Relaxed structures from a DFT study of Si substituting for Al at the coincidence interface of RhAl(110) with O-terminated α-quartz SiO2(0001)

They can include metastable forms and reference structures, such as a clean host or a free molecule. Learned potentials proposed many of the starting structures, and made any amorphous part.

A periodic cell (Al60O72Rh61Si31), relaxed in r2SCAN with the first 38 atoms held:
224
Lattice="0 8.4245 0 -14.8926 0 0 0.5693 0.2004 23.4122" pbc="T T T"
Al -10.177 3.389 0.026
Al -4.3 7.672 0.021
Rh -2.67 1.131 0.125
Al -13.15 7.569 0.123
Rh -14.691 1.071 0.217
Rh -8.863 1.084 0.192
Rh -11.723 1.167 0.22
Rh -5.828 1.233 0.186
Rh -11.788 5.259 0.218
Rh -14.634 5.407 0.199
Rh -8.808 5.444 0.193
Rh -5.75 5.397 0.224
Rh -2.781 5.425 0.198
Si -7.641 7.001 20.704
Si -2.621 7.114 20.727
Si -10.2 2.523 20.787
Si -0.187 2.791 20.788
Si -5.125 2.963 20.756
Si -12.622 6.789 20.821
O -1.437 8.027 21.31
O -3.936 3.695 21.536
O -11.61 2.44 21.59
O -14.025 6.661 21.62
O -8.972 6.839 21.62
O -6.437 7.47 21.654
O -1.427 2.673 21.831
O -6.325 2.757 21.832
O -9.073 2.814 21.922
O -14.063 3.468 21.922
O -3.625 6.866 21.979
O -11.574 7.216 22.04
Al -0.347 7.653 22.608
Al -12.498 3.417 22.828
Al -9.851 7.687 22.899
Al -3.614 3.521 23.243
Al -6.742 3.625 23.315
Al -0.682 3.595 23.274
Al -6.664 7.776 23.361
Al -1.287 1.24 2.144
Al -7.278 1.26 2.137
Al -4.257 1.269 2.083
Rh -2.77 3.34 2.113
Rh -14.692 3.365 2.132
Al -7.255 5.484 2.13
Al -1.296 5.471 2.116
Al -10.227 1.25 2.176
Al -13.203 1.261 2.171
Rh -11.709 3.346 2.188
Rh -8.72 3.375 2.16
Rh -5.758 3.371 2.158
Al -13.199 5.449 2.194
Al -10.232 5.478 2.169
Al -4.264 5.468 2.153
Rh -14.703 7.541 2.194
Rh -11.684 7.566 2.187
Rh -8.731 7.581 2.188
Rh -5.757 7.597 2.162
Rh -2.79 7.596 2.168
Al -13.205 3.361 4.226
Al -10.226 3.37 4.227
Al -7.237 3.375 4.226
Al -4.268 3.365 4.199
Al -1.283 3.364 4.183
Rh -2.78 5.459 4.247
Al -13.197 7.574 4.214
Al -7.257 7.587 4.223
Al -4.262 7.589 4.21
Al -1.3 7.572 4.221
Rh -14.689 1.259 4.259
Rh -11.71 1.263 4.29
Rh -8.733 1.284 4.283
Rh -5.757 1.27 4.256
Rh -2.784 1.279 4.253
Rh -14.695 5.464 4.278
Rh -11.708 5.477 4.287
Rh -8.728 5.477 4.28
Rh -5.759 5.49 4.266
Al -10.205 7.58 4.255
Al -1.289 1.239 6.332
Rh -11.714 3.376 6.341
Rh -8.735 3.385 6.348
Rh -5.757 3.382 6.334
Rh -2.759 3.367 6.328
Al -1.294 5.493 6.345
Rh -14.682 7.582 6.323
Rh -11.716 7.586 6.346
Rh -5.765 7.591 6.336
Rh -2.787 7.581 6.314
Al -13.198 1.261 6.38
Al -10.216 1.269 6.402
Al -7.241 1.268 6.391
Al -4.278 1.265 6.365
Rh -14.722 3.367 6.352
Al -13.2 5.476 6.385
Al -10.219 5.48 6.394
Al -7.245 5.488 6.395
Al -4.268 5.478 6.363
Rh -8.725 7.594 6.355
Rh -11.713 1.274 8.439
Rh -2.741 1.277 8.373
Rh 0.191 1.268 8.415
Si -1.3 3.349 8.371
Al -13.19 3.373 8.427
Al -7.26 3.377 8.445
Al -4.311 3.373 8.415
Rh -2.759 5.446 8.365
Rh -8.726 5.503 8.449
Rh 0.183 5.463 8.404
Al -10.242 7.589 8.447
Al -4.312 7.58 8.435
Al -1.248 7.593 8.428
Rh -8.728 1.265 8.458
Rh -5.747 1.259 8.455
Al -10.222 3.377 8.485
Rh -11.717 5.466 8.457
Rh -5.751 5.497 8.469
Al -13.222 7.576 8.473
Al -7.222 7.605 8.524
Rh -2.803 3.414 10.301
Rh 0.056 3.389 10.275
Rh -2.75 7.448 10.343
Rh -11.78 3.269 10.406
Rh -8.722 3.336 10.399
Rh -5.748 3.297 10.413
Rh -11.757 7.541 10.39
Rh -8.785 7.532 10.406
Rh 0.171 7.417 10.483
Rh -5.694 7.595 10.547
Al -13.318 1.229 10.706
Al -4.076 1.22 10.692
Rh -1.358 1.213 10.706
Al -10.262 1.303 10.694
Al -7.26 5.565 10.661
Al -13.228 5.419 10.759
Al -10.194 5.457 10.76
Al -7.185 1.252 10.906
Al -1.353 5.384 10.863
Al -4.253 5.491 10.865
O -9.839 0.308 12.123
O -12.655 4.473 12.182
O -7.069 4.639 12.18
O -13.424 1.474 12.43
O -4.077 1.414 12.541
O -10.388 5.658 12.498
O -7.575 1.449 12.628
Al -3.954 3.249 12.633
Al -1.772 7.467 12.566
O -4.571 5.083 12.677
O -1.446 5.639 12.717
O -5.465 7.606 12.791
O -0.207 7.975 13.061
Si -8.756 0.59 13.32
Si -11.497 4.81 13.296
Si -6.043 4.804 13.403
Si -4.506 0.18 13.525
Si -13.963 0.556 13.619
O -2.55 3.364 13.609
O -10.766 3.501 13.916
O -8.153 7.639 13.923
O -5.436 3.328 13.98
Si -1.631 4.6 13.974
O -2.998 7.817 13.987
O -12.736 8.118 14.244
O -0.226 4.024 14.514
O -12.227 5.55 14.534
O -9.535 1.298 14.551
O -6.767 5.514 14.651
O 0.26 1.413 14.815
O -4.933 0.934 14.899
O -2.314 5.517 15.127
Si -10.289 2.585 15.15
Si -7.708 6.759 15.182
Si -12.644 6.898 15.296
Si -5.348 2.42 15.379
Si -0.17 2.768 15.545
Si -2.781 7.002 15.478
O -11.601 2.204 16.02
O -6.797 2.418 16.026
O -9.056 6.329 15.979
O -14.087 6.736 16.015
O -1.62 2.564 16.221
O -9.255 3.305 16.18
O -4.213 6.972 16.153
O -4.227 3.063 16.34
O -6.782 7.541 16.255
O -11.542 7.194 16.431
O -1.638 7.702 16.363
O -14.001 3.133 16.69
Si -7.914 3.019 17.031
Si -10.084 6.966 17.065
Si -0.262 7.228 17.113
Si -5.449 7.347 17.136
Si -12.516 2.81 17.2
Si -2.846 2.923 17.193
O -7.399 4.411 17.646
O -9.596 8.413 17.582
O -11.926 4.191 17.78
O -5.155 0.322 17.88
O 0.281 8.498 17.95
O -2.546 4.303 17.98
O -0.541 5.995 18.112
O -8.108 1.984 18.25
O -5.561 6.145 18.198
O -2.985 1.735 18.27
O -12.588 1.728 18.395
O -10.182 6.011 18.374
Si -8.855 0.683 18.833
Si -6.462 4.969 18.838
Si -4.048 0.754 18.985
Si -11.101 4.846 18.996
Si -1.424 4.94 18.957
Si -13.612 0.685 19.061
O -5.543 3.786 19.419
O -0.458 3.775 19.543
O -3.302 7.837 19.457
O -7.824 8.072 19.497
O -10.192 3.74 19.72
O -12.713 7.945 19.716
O -9.899 1.148 19.989
O -7.356 5.555 20.037
O -12.136 5.433 20.11
O 0.432 1.424 20.222
O -4.716 1.477 20.245
O -2.103 5.676 20.206

A periodic cell (Al60O72Rh61Si31), relaxed in r2SCAN with the first 38 atoms held:
224
Lattice="0 8.4245 0 -14.8926 0 0 0.5693 0.2004 23.4122" pbc="T T T"
Al -10.177 3.389 0.026
Al -4.3 7.672 0.021
Rh -2.67 1.131 0.125
Al -13.15 7.569 0.123
Rh -14.691 1.071 0.217
Rh -8.863 1.084 0.192
Rh -11.723 1.167 0.22
Rh -5.828 1.233 0.186
Rh -11.788 5.259 0.218
Rh -14.634 5.407 0.199
Rh -8.808 5.444 0.193
Rh -5.75 5.397 0.224
Rh -2.781 5.425 0.198
Si -7.641 7.001 20.704
Si -2.621 7.114 20.727
Si -10.2 2.523 20.787
Si -0.187 2.791 20.788
Si -5.125 2.963 20.756
Si -12.622 6.789 20.821
O -1.437 8.027 21.31
O -3.936 3.695 21.536
O -11.61 2.44 21.59
O -14.025 6.661 21.62
O -8.972 6.839 21.62
O -6.437 7.47 21.654
O -1.427 2.673 21.831
O -6.325 2.757 21.832
O -9.073 2.814 21.922
O -14.063 3.468 21.922
O -3.625 6.866 21.979
O -11.574 7.216 22.04
Al -0.347 7.653 22.608
Al -12.498 3.417 22.828
Al -9.851 7.687 22.899
Al -3.614 3.521 23.243
Al -6.742 3.625 23.315
Al -0.682 3.595 23.274
Al -6.664 7.776 23.361
Al -1.286 1.238 2.144
Al -7.277 1.26 2.138
Al -4.256 1.268 2.083
Rh -2.769 3.34 2.115
Rh -14.69 3.363 2.134
Al -7.254 5.483 2.131
Al -1.295 5.47 2.116
Al -10.226 1.249 2.177
Al -13.202 1.259 2.171
Rh -11.706 3.346 2.188
Rh -8.718 3.375 2.161
Rh -5.757 3.371 2.158
Al -13.197 5.449 2.194
Al -10.231 5.478 2.169
Al -4.263 5.468 2.153
Rh -14.702 7.54 2.193
Rh -11.683 7.566 2.187
Rh -8.73 7.581 2.188
Rh -5.755 7.597 2.163
Rh -2.789 7.595 2.167
Al -13.198 3.359 4.222
Al -10.224 3.37 4.228
Al -7.232 3.374 4.229
Al -4.268 3.362 4.198
Al -1.28 3.361 4.181
Rh -2.778 5.463 4.246
Al -13.199 7.572 4.218
Al -7.254 7.587 4.222
Al -4.255 7.587 4.213
Al -1.299 7.569 4.223
Rh -14.686 1.248 4.26
Rh -11.707 1.261 4.291
Rh -8.73 1.284 4.284
Rh -5.754 1.268 4.258
Rh -2.781 1.271 4.252
Rh -14.692 5.47 4.278
Rh -11.706 5.478 4.287
Rh -8.725 5.477 4.28
Rh -5.756 5.489 4.268
Al -10.202 7.58 4.254
Al -1.287 1.268 6.33
Rh -14.685 3.361 6.318
Rh -11.706 3.377 6.344
Rh -8.731 3.386 6.348
Rh -5.754 3.38 6.342
Rh -2.781 3.362 6.306
Al -1.293 5.454 6.344
Rh -11.716 7.586 6.344
Rh -5.758 7.59 6.334
Rh -2.761 7.576 6.331
Al -13.196 1.256 6.382
Al -10.212 1.271 6.401
Al -7.236 1.269 6.392
Al -4.272 1.26 6.368
Al -13.197 5.477 6.386
Al -10.215 5.479 6.394
Al -7.239 5.487 6.396
Al -4.265 5.477 6.365
Rh -14.711 7.577 6.358
Rh -8.721 7.595 6.355
Rh -2.728 1.178 8.376
Rh 0.189 1.205 8.427
Rh -11.709 1.281 8.441
Al -1.289 3.335 8.381
Al -13.211 3.37 8.426
Al -7.254 3.377 8.443
Al -4.262 3.366 8.423
Rh -8.722 5.506 8.448
Rh -2.756 5.5 8.367
Rh 0.181 5.507 8.407
Al -10.236 7.591 8.447
Al -4.339 7.573 8.442
Si -1.225 7.576 8.426
Rh -8.723 1.267 8.458
Rh -5.741 1.263 8.457
Al -10.216 3.38 8.484
Rh -11.714 5.467 8.457
Rh -5.747 5.492 8.472
Al -13.185 7.574 8.469
Al -7.217 7.606 8.523
Rh 0.135 3.422 10.328
Rh -2.703 7.481 10.303
Rh -11.772 3.286 10.402
Rh -8.714 3.344 10.398
Rh -5.735 3.302 10.407
Rh -2.808 3.441 10.35
Rh -8.778 7.539 10.406
Rh 0.136 7.46 10.439
Rh -11.746 7.553 10.397
Rh -5.69 7.602 10.554
Al -13.297 1.233 10.706
Al -4.069 1.218 10.693
Al -10.254 1.321 10.695
Rh -1.354 1.291 10.707
Al -7.254 5.569 10.658
Al -13.212 5.462 10.759
Al -10.185 5.465 10.767
Al -7.182 1.267 10.908
Al -1.33 5.378 10.858
Al -4.241 5.523 10.87
O -9.839 0.319 12.122
O -12.642 4.499 12.177
O -7.075 4.652 12.183
O -13.412 1.495 12.43
O -4.083 1.418 12.543
O -10.37 5.666 12.507
O -7.573 1.455 12.632
Al -3.982 3.255 12.642
Al -1.796 7.466 12.555
O -4.576 5.095 12.679
O -1.435 5.651 12.716
O -5.476 7.611 12.801
O -0.233 8.021 13.008
Si -8.756 0.597 13.32
Si -11.486 4.82 13.298
Si -6.05 4.82 13.404
Si -4.515 0.186 13.529
Si -13.976 0.569 13.601
O -2.552 3.371 13.583
O -10.764 3.505 13.914
O -8.156 7.645 13.924
O -5.442 3.339 13.982
Si -1.634 4.604 13.965
O -3.007 7.819 13.985
O -12.764 8.106 14.224
O -0.233 4.025 14.511
O -12.219 5.552 14.539
O -9.537 1.303 14.553
O -6.774 5.521 14.657
O 0.247 1.413 14.807
O -4.937 0.944 14.902
Si -10.294 2.589 15.15
O -2.327 5.515 15.117
Si -7.716 6.765 15.184
Si -12.652 6.901 15.29
Si -5.357 2.428 15.381
Si -0.18 2.767 15.54
Si -2.789 7 15.474
O -11.61 2.207 16.013
O -6.807 2.425 16.024
O -9.067 6.335 15.976
O -14.093 6.734 16.012
O -4.222 6.974 16.149
O -1.632 2.565 16.211
O -9.265 3.307 16.186
O -4.236 3.072 16.342
O -6.791 7.545 16.26
O -11.55 7.214 16.421
O -1.644 7.696 16.359
O -14.011 3.127 16.687
Si -7.922 3.021 17.033
Si -10.095 6.972 17.061
Si -0.267 7.225 17.112
Si -5.456 7.347 17.137
Si -12.524 2.807 17.197
Si -2.853 2.926 17.191
O -7.406 4.413 17.649
O -9.602 8.414 17.585
O -11.938 4.188 17.78
O -5.158 0.321 17.882
O 0.275 8.496 17.948
O -2.547 4.303 17.979
O -0.543 5.993 18.111
O -8.11 1.983 18.25
O -5.564 6.144 18.196
O -2.99 1.735 18.265
O -12.592 1.723 18.389
O -10.197 6.012 18.366
Si -8.858 0.682 18.834
Si -6.464 4.968 18.839
Si -4.049 0.753 18.984
Si -11.108 4.844 18.994
Si -1.426 4.939 18.957
Si -13.615 0.683 19.059
O -5.544 3.785 19.419
O -0.459 3.775 19.543
O -3.301 7.837 19.456
O -7.826 8.07 19.495
O -10.195 3.739 19.716
O -12.715 7.943 19.713
O -9.899 1.147 19.991
O -7.357 5.554 20.038
O -12.138 5.431 20.111
O 0.431 1.424 20.219
O -4.715 1.477 20.245
O -2.105 5.676 20.206

A periodic cell (Al60O72Rh61Si31), relaxed in r2SCAN with the first 38 atoms held:
224
Lattice="0 8.4245 0 -14.8926 0 0 0.5693 0.2004 23.4122" pbc="T T T"
Al -10.177 3.389 0.026
Al -4.3 7.672 0.021
Rh -2.67 1.131 0.125
Al -13.15 7.569 0.123
Rh -14.691 1.071 0.217
Rh -8.863 1.084 0.192
Rh -11.723 1.167 0.22
Rh -5.828 1.233 0.186
Rh -11.788 5.259 0.218
Rh -14.634 5.407 0.199
Rh -8.808 5.444 0.193
Rh -5.75 5.397 0.224
Rh -2.781 5.425 0.198
Si -7.641 7.001 20.704
Si -2.621 7.114 20.727
Si -10.2 2.523 20.787
Si -0.187 2.791 20.788
Si -5.125 2.963 20.756
Si -12.622 6.789 20.821
O -1.437 8.027 21.31
O -3.936 3.695 21.536
O -11.61 2.44 21.59
O -14.025 6.661 21.62
O -8.972 6.839 21.62
O -6.437 7.47 21.654
O -1.427 2.673 21.831
O -6.325 2.757 21.832
O -9.073 2.814 21.922
O -14.063 3.468 21.922
O -3.625 6.866 21.979
O -11.574 7.216 22.04
Al -0.347 7.653 22.608
Al -12.498 3.417 22.828
Al -9.851 7.687 22.899
Al -3.614 3.521 23.243
Al -6.742 3.625 23.315
Al -0.682 3.595 23.274
Al -6.664 7.776 23.361
Al -1.289 1.24 2.146
Al -7.278 1.26 2.138
Al -4.256 1.269 2.084
Rh -2.771 3.34 2.113
Rh -14.694 3.364 2.131
Al -7.254 5.484 2.13
Al -1.297 5.471 2.118
Al -10.228 1.25 2.177
Al -13.205 1.26 2.172
Rh -11.709 3.347 2.187
Rh -8.719 3.375 2.161
Rh -5.758 3.371 2.158
Al -13.202 5.45 2.194
Al -10.233 5.478 2.168
Al -4.263 5.468 2.154
Rh -14.706 7.542 2.192
Rh -11.685 7.566 2.186
Rh -8.732 7.581 2.188
Rh -5.757 7.598 2.163
Rh -2.791 7.596 2.167
Al -13.206 3.36 4.218
Al -10.228 3.369 4.225
Al -7.233 3.375 4.227
Al -4.27 3.364 4.2
Al -1.285 3.363 4.186
Rh -2.78 5.463 4.246
Al -13.203 7.574 4.213
Al -7.255 7.588 4.222
Al -4.26 7.589 4.213
Al -1.302 7.571 4.227
Rh -14.693 1.254 4.258
Rh -11.71 1.261 4.29
Rh -8.733 1.284 4.284
Rh -5.758 1.269 4.258
Rh -2.783 1.275 4.253
Rh -14.699 5.469 4.275
Rh -11.71 5.479 4.284
Rh -8.728 5.477 4.28
Rh -5.759 5.49 4.267
Al -10.205 7.582 4.254
Rh -14.691 3.366 6.316
Rh -11.713 3.369 6.339
Rh -8.734 3.379 6.347
Rh -5.763 3.381 6.345
Rh -2.785 3.368 6.304
Rh -14.684 7.58 6.326
Rh -11.717 7.593 6.346
Rh -5.77 7.592 6.339
Rh -2.788 7.579 6.315
Al -13.199 1.26 6.382
Al -10.215 1.271 6.406
Al -7.243 1.271 6.397
Al -4.281 1.265 6.366
Al -1.292 1.255 6.355
Al -13.204 5.477 6.383
Al -10.221 5.48 6.378
Al -7.241 5.488 6.39
Al -4.27 5.478 6.37
Al -1.298 5.475 6.372
Rh -8.723 7.603 6.356
Rh -14.669 1.245 8.429
Rh -2.78 1.231 8.388
Al -1.292 3.344 8.379
Al -13.21 3.38 8.434
Al -10.227 3.372 8.444
Al -4.28 3.37 8.43
Rh -11.706 5.467 8.424
Rh -8.731 5.504 8.416
Rh -2.792 5.477 8.396
Rh 0.203 5.485 8.425
Al -10.24 7.6 8.417
Al -4.328 7.577 8.441
Al -1.24 7.591 8.434
Rh -11.708 1.272 8.477
Rh -8.724 1.264 8.509
Rh -5.764 1.262 8.463
Al -7.269 3.384 8.451
Rh -5.764 5.497 8.474
Al -13.21 7.57 8.482
Al -7.233 7.598 8.533
Rh 0.121 3.404 10.339
Rh -5.757 3.313 10.411
Rh -11.732 3.359 10.401
Rh -2.808 3.425 10.362
Rh -8.797 3.457 10.398
Rh -11.701 7.428 10.394
Rh -8.845 7.438 10.412
Rh -2.749 7.481 10.351
Rh 0.192 7.45 10.499
Rh -5.718 7.596 10.553
Al -4.102 1.225 10.69
Al -13.274 1.251 10.689
Al -10.264 1.325 10.681
Rh -1.359 1.255 10.68
Al -7.257 5.552 10.677
Al -13.235 5.432 10.801
Al -1.332 5.399 10.824
Si -10.196 5.467 10.817
Al -7.209 1.278 10.862
Al -4.256 5.515 10.873
O -9.876 0.293 12.102
O -12.686 4.495 12.244
O -7.085 4.651 12.211
O -13.32 1.456 12.422
O -4.09 1.42 12.539
O -10.359 5.583 12.49
O -7.618 1.44 12.582
Al -3.985 3.253 12.648
Al -1.764 7.469 12.558
O -4.578 5.088 12.686
O -1.428 5.65 12.703
O -5.469 7.607 12.807
O -0.188 8.01 12.998
Si -8.777 0.57 13.291
Si -11.505 4.773 13.326
Si -6.047 4.816 13.419
Si -4.501 0.181 13.525
Si -13.929 0.558 13.592
O -2.544 3.367 13.571
O -10.767 3.467 13.921
O -8.164 7.622 13.898
O -5.439 3.333 13.991
Si -1.627 4.604 13.95
O -2.986 7.823 13.983
O -12.735 8.094 14.242
O -9.54 1.269 14.541
O -0.226 4.028 14.503
O -12.145 5.557 14.577
O -6.764 5.52 14.674
O 0.278 1.422 14.776
O -4.918 0.938 14.901
O -2.322 5.511 15.106
Si -10.282 2.554 15.157
Si -7.711 6.77 15.178
Si -12.629 6.899 15.316
Si -5.338 2.42 15.388
Si -0.161 2.765 15.525
Si -2.778 6.997 15.469
O -11.59 2.183 16.033
O -6.783 2.411 16.04
O -9.061 6.346 15.976
O -14.077 6.715 16.016
O -4.21 6.974 16.146
O -1.608 2.55 16.206
O -9.242 3.283 16.171
O -6.782 7.562 16.243
O -4.211 3.067 16.337
O -1.626 7.687 16.352
O -11.545 7.226 16.457
O -13.989 3.128 16.669
Si -7.905 3.016 17.036
Si -10.081 6.978 17.074
Si -0.252 7.221 17.111
Si -5.449 7.354 17.126
Si -12.511 2.807 17.201
Si -2.828 2.918 17.186
O -7.401 4.414 17.642
O -9.583 8.422 17.586
O -11.92 4.192 17.771
O -5.147 0.326 17.872
O 0.294 8.499 17.933
O -2.525 4.3 17.966
O -0.531 5.999 18.121
O -5.568 6.15 18.184
O -2.973 1.732 18.264
O -8.1 1.991 18.262
O -12.592 1.738 18.405
O -10.178 6.013 18.374
Si -8.848 0.689 18.841
Si -6.461 4.973 18.834
Si -4.042 0.756 18.98
Si -11.1 4.847 18.993
Si -1.418 4.941 18.957
Si -13.613 0.686 19.06
O -5.541 3.792 19.419
O -0.451 3.777 19.544
O -3.301 7.838 19.456
O -7.818 8.075 19.499
O -10.194 3.739 19.716
O -12.715 7.946 19.716
O -9.898 1.147 19.991
O -7.357 5.558 20.031
O -12.137 5.435 20.104
O 0.421 1.421 20.216
O -4.714 1.481 20.236
O -2.108 5.675 20.201

A periodic cell (Al60O72Rh61Si31), relaxed in r2SCAN with the first 38 atoms held:
224
Lattice="0 8.4245 0 -14.8926 0 0 0.5693 0.2004 23.4122" pbc="T T T"
Al -10.177 3.389 0.026
Al -4.3 7.672 0.021
Rh -2.67 1.131 0.125
Al -13.15 7.569 0.123
Rh -14.691 1.071 0.217
Rh -8.863 1.084 0.192
Rh -11.723 1.167 0.22
Rh -5.828 1.233 0.186
Rh -11.788 5.259 0.218
Rh -14.634 5.407 0.199
Rh -8.808 5.444 0.193
Rh -5.75 5.397 0.224
Rh -2.781 5.425 0.198
Si -7.641 7.001 20.704
Si -2.621 7.114 20.727
Si -10.2 2.523 20.787
Si -0.187 2.791 20.788
Si -5.125 2.963 20.756
Si -12.622 6.789 20.821
O -1.437 8.027 21.31
O -3.936 3.695 21.536
O -11.61 2.44 21.59
O -14.025 6.661 21.62
O -8.972 6.839 21.62
O -6.437 7.47 21.654
O -1.427 2.673 21.831
O -6.325 2.757 21.832
O -9.073 2.814 21.922
O -14.063 3.468 21.922
O -3.625 6.866 21.979
O -11.574 7.216 22.04
Al -0.347 7.653 22.608
Al -12.498 3.417 22.828
Al -9.851 7.687 22.899
Al -3.614 3.521 23.243
Al -6.742 3.625 23.315
Al -0.682 3.595 23.274
Al -6.664 7.776 23.361
Al -1.29 1.238 2.144
Al -7.278 1.26 2.137
Al -4.257 1.268 2.084
Rh -2.772 3.338 2.112
Rh -14.693 3.363 2.131
Al -7.255 5.483 2.131
Al -1.298 5.469 2.118
Al -10.227 1.249 2.175
Al -13.205 1.259 2.171
Rh -11.708 3.345 2.186
Rh -8.719 3.375 2.161
Rh -5.76 3.371 2.159
Al -13.2 5.448 2.195
Al -10.232 5.477 2.169
Al -4.265 5.467 2.154
Rh -14.705 7.539 2.191
Rh -11.684 7.565 2.185
Rh -8.731 7.581 2.187
Rh -5.759 7.596 2.162
Rh -2.792 7.594 2.165
Al -13.203 3.359 4.219
Al -10.225 3.37 4.226
Al -7.236 3.375 4.232
Al -4.272 3.362 4.199
Al -1.287 3.36 4.183
Rh -2.781 5.46 4.243
Al -13.2 7.57 4.211
Al -7.257 7.586 4.224
Al -4.263 7.587 4.21
Al -1.304 7.569 4.222
Rh -14.693 1.25 4.255
Rh -11.708 1.261 4.288
Rh -8.734 1.284 4.282
Rh -5.76 1.268 4.257
Rh -2.784 1.272 4.251
Rh -14.699 5.466 4.277
Rh -11.709 5.475 4.285
Rh -8.728 5.476 4.281
Rh -5.761 5.489 4.268
Al -10.203 7.578 4.251
Rh -14.694 3.359 6.313
Rh -11.708 3.385 6.341
Rh -5.763 3.38 6.343
Rh -2.785 3.364 6.301
Rh -14.689 7.576 6.323
Rh -11.712 7.575 6.338
Rh -5.769 7.59 6.337
Rh -2.789 7.576 6.309
Al -13.199 1.256 6.365
Al -10.212 1.27 6.396
Al -7.243 1.27 6.394
Al -4.284 1.263 6.366
Al -1.292 1.252 6.357
Rh -8.739 3.386 6.352
Al -13.2 5.473 6.387
Al -10.22 5.479 6.399
Al -7.246 5.487 6.397
Al -4.272 5.475 6.366
Al -1.3 5.469 6.368
Rh -8.728 7.594 6.357
Rh -14.661 1.242 8.435
Rh -2.782 1.233 8.385
Rh -11.711 1.275 8.399
Al -1.293 3.338 8.379
Al -13.212 3.38 8.399
Al -7.267 3.377 8.45
Al -4.277 3.369 8.431
Rh -2.79 5.472 8.387
Rh 0.203 5.468 8.44
Al -13.211 7.562 8.428
Al -4.325 7.574 8.439
Al -1.252 7.587 8.413
Rh -8.732 1.268 8.46
Rh -5.757 1.262 8.462
Al -10.24 3.368 8.496
Rh -11.708 5.463 8.508
Rh -8.734 5.505 8.452
Rh -5.764 5.494 8.473
Al -10.251 7.596 8.453
Al -7.227 7.607 8.523
Rh 0.149 3.334 10.335
Rh -2.74 7.462 10.344
Rh -11.858 3.161 10.414
Rh -8.747 3.345 10.402
Rh -5.746 3.303 10.416
Rh -2.798 3.433 10.361
Rh -8.792 7.542 10.406
Rh 0.2 7.512 10.447
Rh -11.822 7.665 10.392
Rh -5.704 7.598 10.552
Al -4.078 1.217 10.692
Rh -1.352 1.241 10.684
Al -10.246 1.3 10.706
Al -13.211 5.455 10.738
Al -10.206 5.485 10.739
Al -7.27 5.564 10.663
Si -13.368 1.225 10.797
Al -1.304 5.4 10.792
Al -7.191 1.268 10.912
Al -4.261 5.513 10.869
O -9.844 0.309 12.142
O -12.672 4.469 12.16
O -7.082 4.646 12.189
O -13.413 1.407 12.456
O -4.089 1.414 12.54
O -10.419 5.662 12.473
O -7.577 1.45 12.638
Al -3.996 3.246 12.647
Al -1.747 7.48 12.556
O -4.581 5.086 12.678
O -1.407 5.644 12.662
O -5.48 7.605 12.793
O -0.254 7.982 13.227
Si -8.758 0.592 13.331
Si -11.51 4.799 13.277
Si -6.052 4.814 13.406
Si -4.512 0.174 13.521
O -2.531 3.371 13.531
Si -13.964 0.524 13.695
O -10.766 3.493 13.891
Si -1.617 4.608 13.918
O -8.156 7.641 13.936
O -5.44 3.332 13.984
O -3.01 7.814 13.973
O -12.715 8.095 14.272
O -0.22 4.037 14.489
O -12.232 5.524 14.53
O -9.54 1.301 14.563
O -6.767 5.516 14.661
O -4.939 0.932 14.895
O 0.357 1.468 14.864
Si -10.296 2.595 15.145
O -2.319 5.513 15.07
Si -7.703 6.762 15.192
Si -12.635 6.864 15.313
Si -5.352 2.415 15.381
Si -2.778 6.993 15.453
Si -0.151 2.814 15.555
O -11.617 2.233 16.01
O -6.801 2.421 16.026
O -9.045 6.325 15.994
O -14.078 6.714 16.03
O -4.203 6.959 16.148
O -1.612 2.579 16.201
O -9.259 3.315 16.173
O -4.221 3.058 16.33
O -6.772 7.544 16.259
O -1.632 7.682 16.345
O -11.534 7.155 16.447
O -14.004 3.211 16.711
Si -7.919 3.025 17.028
Si -10.072 6.959 17.08
Si -0.262 7.22 17.113
Si -5.435 7.343 17.134
Si -12.521 2.836 17.202
Si -2.838 2.925 17.182
O -7.399 4.414 17.644
O -9.598 8.415 17.582
O -11.903 4.201 17.785
O -5.139 0.321 17.871
O 0.277 8.497 17.943
O -2.543 4.305 17.97
O -0.544 5.998 18.122
O -8.115 1.988 18.245
O -5.555 6.144 18.197
O -2.971 1.735 18.258
O -12.603 1.735 18.38
O -10.16 6.017 18.398
Si -8.857 0.686 18.833
Si -6.46 4.971 18.837
Si -4.036 0.758 18.979
Si -11.087 4.853 19.008
Si -1.428 4.939 18.959
Si -13.616 0.686 19.055
O -5.544 3.786 19.419
O -0.462 3.775 19.544
O -3.294 7.84 19.454
O -7.825 8.075 19.497
O -10.182 3.743 19.726
O -12.716 7.945 19.712
O -9.903 1.149 19.986
O -7.355 5.557 20.034
O -12.132 5.433 20.114
O 0.43 1.425 20.217
O -4.709 1.482 20.236
O -2.112 5.672 20.206
